Relaxed structures: P4/nmm CaHCl(001) on P4/nmm BiOI(001)

1 cell of CaHCl(001) on 1 of BiOI(001), with [010] along [100]; the film is strained by +4.9% and +4.9% in the plane and −5.5% along its normal. The learned potential PET-MAD placed the film on the substrate, for up to three pairs of terminations. DFT then relaxed up to 6 Å on each side of the interface, with the rest of the substrate held and the rest of the film rigid, and the same atoms of each slab alone.

The interface (4 Bi, 6 Ca, 6 Cl, 6 H, 4 I and 4 O atoms), relaxed in r2SCAN+rVV10:
30
Lattice="3.9947 0 0 0 3.9947 0 0 0 50.4" pbc="T T F"
I 1.996 0.003 7.522
Bi 3.992 1.995 9.381
O 0 0 10.598
O 1.997 1.996 10.597
Bi 1.997 0 11.818
I 0 1.997 13.661
I 1.997 0 16.762
Bi 0 1.997 18.605
O 3.994 0 19.82
O 1.998 1.996 19.82
Bi 1.997 3.994 21.037
I 3.994 1.996 22.849
Cl 1.997 0.001 25.466
Ca 0 1.998 26.529
H 0 0.001 27.763
H 1.997 1.998 27.763
Ca 1.997 0.001 29.007
Cl 0 1.998 30.012
Cl 1.998 0.003 31.935
Ca 0.001 2 32.934
H 3.993 0.005 34.186
H 2 1.997 34.186
Ca 1.997 0.001 35.441
Cl 0 1.998 36.442
Cl 1.998 0.003 38.364
Ca 3.983 2.001 39.367
H 3.987 0.007 40.609
H 1.989 2 40.61
Ca 1.99 0.005 41.845
Cl 3.986 2.01 42.935

The strained slab of P4/nmm CaHCl(001) alone (6 Ca, 6 Cl and 6 H atoms), relaxed in r2SCAN+rVV10:
18
Lattice="3.9947 0 0 0 3.9947 0 0 0 30.72" pbc="T T F"
Cl 1.98 0.021 6.617
Ca 3.99 1.997 7.703
H 3.984 0.005 8.942
H 1.991 2.004 8.938
Ca 1.99 0.005 10.178
Cl 3.992 1.999 11.18
Cl 1.996 0.003 13.102
Ca 3.993 2.001 14.102
H 3.99 0.006 15.354
H 1.997 1.997 15.354
Ca 1.995 0.001 16.608
Cl 3.992 1.999 17.61
Cl 1.996 0.003 19.532
Ca 3.98 2.002 20.535
H 3.984 0.008 21.777
H 1.987 2.001 21.778
Ca 1.988 0.006 23.013
Cl 3.983 2.01 24.103
